Relaxed surfaces of MgRhZn2 (I4/mmm)

Miller indices refer to the conventional cell with roughly a = 3.8 Å, c = 8.3 Å. A slab's termination, or an adsorbate's site, needn't be the most stable one. Unless it was free, the lattice is the bulk crystal's, which may come from another functional.

A (112) slab (4 Mg, 4 Rh and 8 Zn atoms), relaxed in RPBE:
16
Lattice="4.9467 0 0 0 5.4347 0 0 0 21.1519" pbc="T T F"
Mg 1.524 2.717 6.891
Zn 4 1.276 7.156
Zn 4 4.159 7.156
Rh 1.526 0 7.392
Rh 0.062 2.717 9.256
Zn 2.438 1.382 9.414
Zn 2.438 4.053 9.414
Mg 4.871 0 9.581
Mg 3.53 2.717 11.571
Zn 1.016 1.335 11.738
Zn 1.016 4.099 11.738
Rh 3.392 0 11.895
Rh 1.928 2.717 13.759
Zn 4.401 1.442 13.996
Zn 4.401 3.993 13.996
Mg 1.93 0 14.261

A (112) slab with H added as an adsorbate (1 H, 8 Mg, 8 Rh and 16 Zn atoms), relaxed in RPBE with the first 16 atoms held:
33
Lattice="4.9467 5.4347 0 -4.9467 5.4347 0 0 0 21.1519" pbc="T T F"
Mg 1.524 2.717 5.641
Mg 1.524 8.152 5.641
Zn -0.947 1.276 5.906
Zn -0.947 4.159 5.906
Zn -0.947 6.71 5.906
Zn -0.947 9.594 5.906
Rh -3.42 5.435 6.142
Rh 1.526 5.435 6.142
Rh 0.062 2.717 8.006
Rh 0.062 8.152 8.006
Zn -2.509 4.053 8.164
Zn 2.438 4.053 8.164
Zn -2.509 6.817 8.164
Zn 2.438 6.817 8.164
Mg -0.076 5.435 8.331
Mg 4.871 5.435 8.331
Mg -1.387 2.713 10.308
Mg -1.384 8.146 10.324
Zn 1.05 1.34 10.505
Zn 1.049 4.088 10.512
Zn 1.051 6.75 10.499
Zn 1.044 9.545 10.498
Rh -1.535 5.432 10.662
Rh 3.431 5.42 10.709
Rh 1.973 8.162 12.511
Rh 2.046 2.68 12.576
Zn -0.532 1.462 12.736
Zn -0.512 4.005 12.746
Zn -0.456 6.86 12.749
Zn -0.471 9.431 12.776
Mg 1.97 5.402 13.062
Mg -2.967 5.455 13.053
H -2.299 7.425 13.963

A (112) slab with CO added as an adsorbate (1 C, 8 Mg, 1 O, 8 Rh and 16 Zn atoms), relaxed in RPBE with the first 16 atoms held:
34
Lattice="4.9467 5.4347 0 -4.9467 5.4347 0 0 0 21.1519" pbc="T T F"
Mg 1.524 2.717 5.641
Mg 1.524 8.152 5.641
Zn -0.947 1.276 5.906
Zn -0.947 4.159 5.906
Zn -0.947 6.71 5.906
Zn -0.947 9.594 5.906
Rh -3.42 5.435 6.142
Rh 1.526 5.435 6.142
Rh 0.062 2.717 8.006
Rh 0.062 8.152 8.006
Zn -2.509 4.053 8.164
Zn 2.438 4.053 8.164
Zn -2.509 6.817 8.164
Zn 2.438 6.817 8.164
Mg -0.076 5.435 8.331
Mg 4.871 5.435 8.331
Mg -1.376 2.718 10.317
Mg -1.373 8.153 10.298
Zn 1.058 1.323 10.473
Zn 1.058 4.113 10.473
Zn 1.067 6.789 10.526
Zn 1.067 9.517 10.526
Rh -1.519 5.419 10.697
Rh 3.427 5.451 10.697
Rh 1.967 2.718 12.496
Zn -0.42 1.417 12.727
Zn -0.42 4.018 12.727
Zn -0.551 6.879 12.739
Rh 2.046 8.153 12.742
Zn -0.551 9.426 12.739
Mg -2.966 5.442 13.042
Mg 1.979 5.428 13.041
C 2.215 8.152 14.603
O 2.262 8.151 15.771
